Relaxed point defects in SnGe4O9 (C2)

Each is one defect in a periodic cell, named by the atoms that it adds and removes. Nearby atoms may have rearranged, and its site needn't be the most stable one. Unless it was free, the lattice is the bulk crystal's, which may come from another functional.

Eu in place of one Sn atom (EuGe20O45Sn4, charge +1, atomic moments summing to 5.7 μB), loosely relaxed in r2SCAN:
70
Lattice="0.254 -5.7523 -8.4345 0.254 5.7523 -8.4345 9.3578 0 -4.1571" pbc="T T T"
O 8.959 -1.969 -17.444
O 5.409 0.974 -17.389
Sn 7.87 -0.107 -16.785
O 2.863 0.973 -16.343
O 6.842 -2 -16.132
Ge 5.207 -2.352 -15.497
Ge 8.911 3.479 -15.455
O 4.96 2.145 -15.19
O 8.781 -3.587 -15.141
O 1.667 -0.72 -14.783
Ge 3.21 0.232 -14.77
O 4.668 -0.819 -14.75
O 9.147 -0.786 -14.65
O 8.781 2.219 -14.256
Ge 8.634 -2.329 -13.939
O 7.037 -1.991 -13.224
O 3.454 0.976 -13.204
O 2.261 -2.735 -12.682
Ge 2.2 2.247 -12.66
Ge 5.968 -3.494 -12.584
Sn 5.942 -0.098 -12.614
O 5.91 2.918 -12.605
O 0.949 0.979 -12.1
O 8.35 1.043 -12.051
O 4.88 -1.989 -11.956
O 8.533 3.814 -11.934
Ge 3.241 -2.287 -11.302
Ge 6.935 3.418 -11.26
O 3.048 2.166 -10.991
O 6.808 -3.563 -10.915
O 3.454 4.943 -10.554
Ge 4.94 -5.548 -10.515
O 2.754 -0.755 -10.511
O 7.116 -0.758 -10.514
Ge 1.258 0.267 -10.525
Ge 8.61 0.26 -10.506
O 6.436 4.955 -10.474
O 3.069 -3.566 -10.116
O 6.802 2.176 -10.038
Ge 2.939 3.414 -9.771
Ge 6.63 -2.291 -9.724
O 4.99 -1.988 -9.075
O 1.342 3.816 -9.097
O 1.522 1.031 -8.97
O 8.915 0.99 -8.941
Eu 0.264 -5.642 -8.432
Ge 3.907 -3.494 -8.446
O 0.259 -2.996 -8.444
Sn 3.922 -0.098 -8.415
Ge 7.659 2.25 -8.377
Ge 0.261 2.325 -8.433
O 3.961 2.909 -8.425
O 7.6 -2.746 -8.339
O 2.834 -1.992 -7.806
O 6.412 0.973 -7.83
Ge 1.234 -2.334 -7.098
O 1.105 2.229 -6.773
O 0.719 -0.791 -6.389
O 5.2 -0.82 -6.28
Ge 6.659 0.228 -6.263
O 8.204 -0.723 -6.245
O 1.079 -3.59 -5.896
O 4.912 2.148 -5.84
Ge 0.956 3.485 -5.572
Ge 4.66 -2.353 -5.534
O 3.024 -2.011 -4.902
O 7.014 0.975 -4.694
Sn 1.999 -0.114 -4.253
O 0.901 -1.976 -3.594
O 4.471 0.975 -3.639

Eu in place of one Sn atom (EuGe20O45Sn4, charge -1, atomic moments summing to 7.3 μB), loosely relaxed in r2SCAN:
70
Lattice="0.254 -5.7523 -8.4345 0.254 5.7523 -8.4345 9.3578 0 -4.1571" pbc="T T T"
O 8.959 -1.988 -17.448
O 5.416 0.985 -17.415
Sn 7.893 -0.105 -16.801
O 2.903 0.972 -16.34
O 6.827 -2.012 -16.154
Ge 5.202 -2.354 -15.502
Ge 8.905 3.48 -15.462
O 4.988 2.143 -15.195
O 8.755 -3.591 -15.142
O 4.672 -0.824 -14.753
O 1.685 -0.729 -14.754
Ge 3.212 0.232 -14.767
O 9.126 -0.774 -14.694
O 8.775 2.197 -14.284
Ge 8.624 -2.315 -13.95
O 7.008 -1.999 -13.254
O 3.476 0.985 -13.204
O 2.254 -2.75 -12.688
Ge 2.213 2.248 -12.664
Eu 9.609 -5.55 -12.599
Ge 5.951 -3.499 -12.597
O 9.607 -2.938 -12.601
Sn 5.937 -0.104 -12.623
Ge 9.611 2.325 -12.604
O 5.894 2.917 -12.607
O 0.966 0.976 -12.12
O 8.354 1.023 -12.076
O 4.868 -2.004 -11.957
O 8.531 3.781 -11.935
Ge 3.23 -2.304 -11.305
Ge 6.938 3.405 -11.274
O 3.054 2.153 -10.99
O 6.824 -3.562 -10.938
O 3.448 4.932 -10.553
Ge 4.932 -5.565 -10.524
O 2.743 -0.763 -10.531
O 7.111 -0.755 -10.518
Ge 1.251 0.269 -10.539
Ge 8.605 0.273 -10.512
O 6.42 4.934 -10.494
O 3.036 -3.568 -10.109
O 6.808 2.152 -10.056
Ge 2.924 3.406 -9.773
Ge 6.629 -2.297 -9.744
O 4.986 -2.006 -9.098
O 1.333 3.783 -9.109
O 1.508 1.019 -8.975
O 8.902 0.983 -8.932
Ge 3.911 -3.501 -8.451
O 7.603 -2.738 -8.358
Sn 3.915 -0.11 -8.436
Ge 7.649 2.247 -8.381
O 3.96 2.917 -8.433
O 2.849 -1.999 -7.796
O 6.396 0.977 -7.846
Ge 1.235 -2.315 -7.096
O 1.092 2.197 -6.767
O 0.728 -0.776 -6.352
O 5.191 -0.825 -6.292
O 8.177 -0.729 -6.283
Ge 6.648 0.231 -6.278
O 1.108 -3.594 -5.906
O 4.876 2.139 -5.855
Ge 0.954 3.474 -5.585
Ge 4.658 -2.354 -5.544
O 3.031 -2.01 -4.897
O 6.958 0.975 -4.707
Sn 1.96 -0.103 -4.255
O 0.901 -1.987 -3.598
O 4.446 0.989 -3.63

Eu in place of one Sn atom (EuGe20O45Sn4, atomic moments summing to 6.6 μB), loosely relaxed in r2SCAN:
70
Lattice="0.254 -5.7523 -8.4345 0.254 5.7523 -8.4345 9.3578 0 -4.1571" pbc="T T T"
O 8.973 -1.991 -17.447
O 5.415 0.981 -17.413
Sn 7.894 -0.115 -16.797
O 2.899 0.984 -16.324
O 6.85 -2.018 -16.132
Ge 5.214 -2.362 -15.502
Ge 8.9 3.468 -15.456
O 5.002 2.154 -15.198
O 8.801 -3.575 -15.139
O 4.684 -0.825 -14.764
O 1.698 -0.738 -14.756
Ge 3.225 0.217 -14.769
O 9.14 -0.775 -14.667
O 8.788 2.192 -14.271
Ge 8.626 -2.314 -13.947
O 7.021 -1.996 -13.245
O 3.464 0.993 -13.218
O 2.263 -2.76 -12.68
Ge 2.199 2.244 -12.668
Ge 5.953 -3.5 -12.591
Sn 5.95 -0.109 -12.599
O 5.887 2.912 -12.591
O 0.959 0.964 -12.119
O 8.361 1.018 -12.057
O 4.873 -2.007 -11.947
O 8.53 3.776 -11.937
Ge 3.234 -2.305 -11.298
Ge 6.942 3.395 -11.264
O 3.032 2.146 -10.988
O 6.83 -3.558 -10.937
O 3.456 4.923 -10.552
Ge 4.938 -5.572 -10.517
O 2.74 -0.764 -10.529
O 7.131 -0.771 -10.501
Ge 1.256 0.275 -10.536
Ge 8.611 0.267 -10.498
O 6.422 4.925 -10.486
O 3.035 -3.557 -10.095
O 6.82 2.15 -10.04
Ge 2.931 3.399 -9.769
Ge 6.632 -2.309 -9.731
O 4.992 -2.008 -9.09
O 1.345 3.779 -9.095
O 1.51 1.008 -8.967
O 8.913 0.972 -8.923
Eu 0.256 -5.553 -8.437
Ge 3.916 -3.499 -8.444
O 0.254 -2.911 -8.437
Sn 3.908 -0.105 -8.441
Ge 7.667 2.244 -8.368
Ge 0.26 2.323 -8.435
O 3.987 2.911 -8.445
O 7.597 -2.766 -8.345
O 2.846 -1.995 -7.79
O 6.409 0.988 -7.817
Ge 1.242 -2.315 -7.088
O 1.102 2.2 -6.765
O 0.73 -0.777 -6.365
O 5.187 -0.825 -6.266
O 8.173 -0.741 -6.275
Ge 6.645 0.215 -6.264
O 1.069 -3.578 -5.897
O 4.867 2.152 -5.837
Ge 0.969 3.47 -5.576
Ge 4.656 -2.362 -5.531
O 3.02 -2.019 -4.9
O 6.971 0.985 -4.711
Sn 1.976 -0.116 -4.236
O 0.892 -1.992 -3.594
O 4.454 0.982 -3.621

Eu in place of one Sn atom (EuGe20O45Sn4, charge +1, atomic moments summing to 5.8 μB), relaxed in HSE06:
70
Lattice="0.254 -5.7523 -8.4345 0.254 5.7523 -8.4345 9.3578 0 -4.1571" pbc="T T T"
O 8.962 -1.976 -17.427
O 5.371 0.979 -17.401
Sn 7.854 -0.126 -16.76
O 2.829 0.954 -16.358
O 6.828 -2.026 -16.128
Ge 5.198 -2.369 -15.497
Ge 8.93 3.505 -15.451
O 8.786 -3.586 -15.151
O 4.902 2.14 -15.2
O 4.611 -0.853 -14.771
O 1.623 -0.693 -14.799
Ge 3.191 0.235 -14.779
O 9.195 -0.813 -14.588
O 8.781 2.262 -14.247
Ge 8.654 -2.36 -13.93
O 7.073 -2.016 -13.201
O 3.429 0.96 -13.211
O 2.286 -2.677 -12.721
Ge 2.205 2.244 -12.653
Ge 5.991 -3.495 -12.561
Sn 5.951 -0.118 -12.609
O 5.914 2.913 -12.601
O 0.954 0.989 -12.074
O 4.889 -2.004 -11.952
O 8.353 1.066 -12.044
O 8.524 3.849 -11.941
Ge 3.246 -2.276 -11.319
Ge 6.931 3.427 -11.264
O 3.04 2.188 -10.984
O 6.822 -3.545 -10.893
O 3.46 4.943 -10.556
Ge 4.937 -5.551 -10.516
O 2.766 -0.745 -10.53
O 7.108 -0.749 -10.499
Ge 1.275 0.27 -10.518
Ge 8.597 0.266 -10.514
O 6.415 4.945 -10.477
O 3.045 -3.543 -10.138
O 6.82 2.189 -10.044
Ge 2.94 3.429 -9.766
Ge 6.623 -2.279 -9.71
O 4.979 -2.005 -9.081
O 1.347 3.851 -9.091
O 8.916 0.992 -8.96
O 1.517 1.063 -8.983
Ge 3.878 -3.494 -8.472
Eu 0.259 -5.67 -8.439
O 0.256 -3.078 -8.437
Sn 3.917 -0.115 -8.424
Ge 7.663 2.244 -8.379
Ge 0.257 2.334 -8.436
O 3.956 2.912 -8.429
O 7.579 -2.68 -8.304
O 2.797 -2.016 -7.832
O 6.442 0.958 -7.821
Ge 1.217 -2.362 -7.103
O 1.096 2.266 -6.784
O 0.679 -0.814 -6.442
O 5.262 -0.855 -6.258
Ge 6.68 0.234 -6.253
O 8.247 -0.695 -6.23
O 1.082 -3.588 -5.882
O 4.965 2.142 -5.832
Ge 0.94 3.506 -5.579
Ge 4.672 -2.37 -5.535
O 3.041 -2.027 -4.902
O 7.041 0.955 -4.674
Sn 2.016 -0.127 -4.271
O 0.904 -1.976 -3.61
O 4.499 0.979 -3.631

Eu in place of one Sn atom (EuGe20O45Sn4, atomic moments summing to 6.7 μB), loosely relaxed in HSE06:
70
Lattice="0.254 -5.7523 -8.4345 0.254 5.7523 -8.4345 9.3578 0 -4.1571" pbc="T T T"
O 8.98 -2.002 -17.443
O 5.414 0.985 -17.42
Sn 7.904 -0.132 -16.81
O 2.923 0.995 -16.309
O 6.841 -2.018 -16.141
Ge 5.212 -2.356 -15.506
Ge 8.901 3.46 -15.454
O 5.004 2.174 -15.199
O 8.787 -3.564 -15.14
O 4.681 -0.821 -14.773
Ge 3.226 0.22 -14.763
O 1.72 -0.751 -14.733
O 9.15 -0.78 -14.662
O 8.792 2.19 -14.272
Ge 8.621 -2.311 -13.949
O 7.023 -1.994 -13.243
O 3.467 0.996 -13.22
O 2.26 -2.76 -12.678
Ge 2.204 2.243 -12.667
Ge 5.944 -3.493 -12.592
Sn 5.952 -0.114 -12.594
O 5.882 2.916 -12.587
O 0.969 0.964 -12.114
O 8.367 1.007 -12.054
O 4.864 -2.003 -11.951
O 8.521 3.75 -11.937
Ge 3.233 -2.306 -11.301
Ge 6.943 3.392 -11.265
O 3.032 2.154 -10.99
O 6.817 -3.546 -10.94
Ge 4.938 -5.57 -10.518
O 2.732 -0.769 -10.539
O 7.14 -0.774 -10.491
Ge 1.257 0.275 -10.537
Ge 8.612 0.268 -10.496
O 3.465 4.916 -10.543
O 6.411 4.919 -10.494
O 3.049 -3.545 -10.093
O 6.823 2.158 -10.038
Ge 2.929 3.395 -9.767
Ge 6.635 -2.309 -9.729
O 5.002 -2.004 -9.086
O 1.351 3.753 -9.095
O 1.504 0.998 -8.972
O 8.902 0.971 -8.926
Eu 0.256 -5.559 -8.436
Ge 3.925 -3.492 -8.443
O 0.254 -2.887 -8.439
Sn 3.907 -0.11 -8.446
Ge 7.662 2.244 -8.368
Ge 0.26 2.318 -8.435
O 3.991 2.916 -8.448
O 7.602 -2.765 -8.348
O 2.844 -1.993 -7.793
O 6.406 0.992 -7.813
Ge 1.247 -2.312 -7.088
O 1.095 2.198 -6.763
O 0.722 -0.781 -6.371
O 5.189 -0.822 -6.257
O 8.149 -0.755 -6.297
Ge 6.643 0.218 -6.269
O 1.083 -3.565 -5.896
O 4.863 2.173 -5.836
Ge 0.969 3.463 -5.578
Ge 4.658 -2.356 -5.527
O 3.028 -2.019 -4.891
O 6.947 0.996 -4.725
Sn 1.967 -0.131 -4.226
O 0.885 -2.002 -3.598
O 4.455 0.985 -3.615

Eu in place of one Sn atom (EuGe20O45Sn4, charge -1, atomic moments summing to 7.4 μB), loosely relaxed in HSE06:
70
Lattice="0.254 -5.7523 -8.4345 0.254 5.7523 -8.4345 9.3578 0 -4.1571" pbc="T T T"
O 8.965 -1.995 -17.444
O 5.415 0.988 -17.423
Sn 7.9 -0.115 -16.804
O 2.924 0.978 -16.325
O 6.819 -2.014 -16.162
Ge 5.201 -2.353 -15.507
Ge 8.906 3.473 -15.464
O 4.993 2.16 -15.196
O 8.743 -3.58 -15.144
O 4.667 -0.826 -14.765
Ge 3.215 0.232 -14.761
O 9.135 -0.778 -14.689
O 1.706 -0.741 -14.736
O 8.78 2.201 -14.284
Ge 8.62 -2.312 -13.95
O 7.01 -2 -13.251
O 3.477 0.988 -13.209
O 2.25 -2.749 -12.684
Ge 2.217 2.247 -12.664
Eu 9.609 -5.556 -12.6
Ge 5.943 -3.495 -12.599
O 9.607 -2.924 -12.601
Sn 5.94 -0.112 -12.616
Ge 9.611 2.322 -12.603
O 5.892 2.924 -12.606
O 0.974 0.978 -12.113
O 8.36 1.016 -12.07
O 4.858 -2.004 -11.961
O 8.523 3.761 -11.937
Ge 3.228 -2.304 -11.305
Ge 6.938 3.404 -11.275
O 3.051 2.164 -10.991
O 6.813 -3.551 -10.942
Ge 4.931 -5.562 -10.524
O 2.737 -0.765 -10.54
O 7.119 -0.759 -10.508
Ge 1.25 0.27 -10.538
Ge 8.606 0.271 -10.511
O 3.457 4.927 -10.542
O 6.41 4.93 -10.503
O 3.046 -3.556 -10.105
O 6.811 2.162 -10.056
Ge 2.923 3.405 -9.771
Ge 6.632 -2.299 -9.743
O 4.997 -2.005 -9.092
O 1.339 3.762 -9.109
O 1.502 1.013 -8.979
O 8.892 0.984 -8.938
Ge 3.919 -3.496 -8.449
O 7.607 -2.742 -8.361
Sn 3.912 -0.115 -8.44
Ge 7.645 2.247 -8.382
O 3.963 2.924 -8.436
O 2.848 -2.001 -7.799
O 6.391 0.982 -7.841
Ge 1.238 -2.313 -7.096
O 1.086 2.202 -6.766
O 0.722 -0.779 -6.356
O 5.195 -0.826 -6.281
O 8.156 -0.74 -6.305
Ge 6.645 0.232 -6.286
O 1.12 -3.583 -5.905
O 4.87 2.157 -5.854
Ge 0.954 3.469 -5.583
Ge 4.659 -2.352 -5.54
O 3.039 -2.013 -4.889
O 6.938 0.981 -4.723
Sn 1.955 -0.114 -4.252
O 0.895 -1.994 -3.603
O 4.447 0.991 -3.624
